HfZr3Co4Zn2 (C2)

This crystal was modelled from Hf2Co2Zn (Immm; itself a constructed crystal) by replacing 75% of the Hf by Zr in an ordered pattern.

The geometry is from r2SCAN (VASP, 450 eV cutoff) under symmetry constraints. Values from PBEsol (VASP) and the machine-learned potential PET-OMat-S follow a separate relaxation.

Computing times, on virtual CPUs of a shared AMD EPYC server
Method | k-points | One run
r2SCAN (VASP) | 7×7×5 | 3.4 min on 12 CPUs
PBEsol (VASP) | 7×7×5 | 2.8 min on 4 CPUs
PET-OMat-S | n/a | under 1 s on 1 CPU
One run is the wall time to compute the 10-atom cell from scratch, at fixed geometry with those k-points, plus any analysis of its bands, orbitals and charges, which differs between methods.

The properties listed below are for a state with no moment on Co. The density of states is a broadened average over interpolated bands, and can be 20% or more from the value at the Fermi level itself.

data_HfZr3Co4Zn2
_symmetry_space_group_name_H-M 'C2'
_symmetry_Int_Tables_number 5
_cell_length_a 6.586
_cell_length_b 7.359
_cell_length_c 6.583
_cell_angle_alpha 90
_cell_angle_beta 103.99
_cell_angle_gamma 90
loop_
_atom_site_label
_atom_site_fract_x
_atom_site_fract_y
_atom_site_fract_z
Co1 0.1367 0.0018 0.8606
Co2 0.1397 0.4995 0.3627
Zn1 0.2492 0.4994 0.7495
Zr1 0 0.7069 0
Hf1 0 0.2068 0.5
Zr2 0 0.2925 0
Zr3 0 0.7925 0.5

Formation energy (eV/atom): r2SCAN gives −0.278, PBEsol gives −0.384, PET-OMat-S gives −0.367
Volume per atom (Å³): r2SCAN gives 15.48, PBEsol gives 15.16, PET-OMat-S gives 15.79
Bulk modulus (GPa): PET-OMat-S gives 140
Density of states within 0.4 eV of E_F (states/eV per atom): r2SCAN gives 0.83, PBEsol gives 0.88

It has no band gap in r2SCAN, and the states at the Fermi level are mainly Co d and Zr d.

At 0 K, PET-OMat-S finds no imaginary vibration in a supercell of 80 atoms.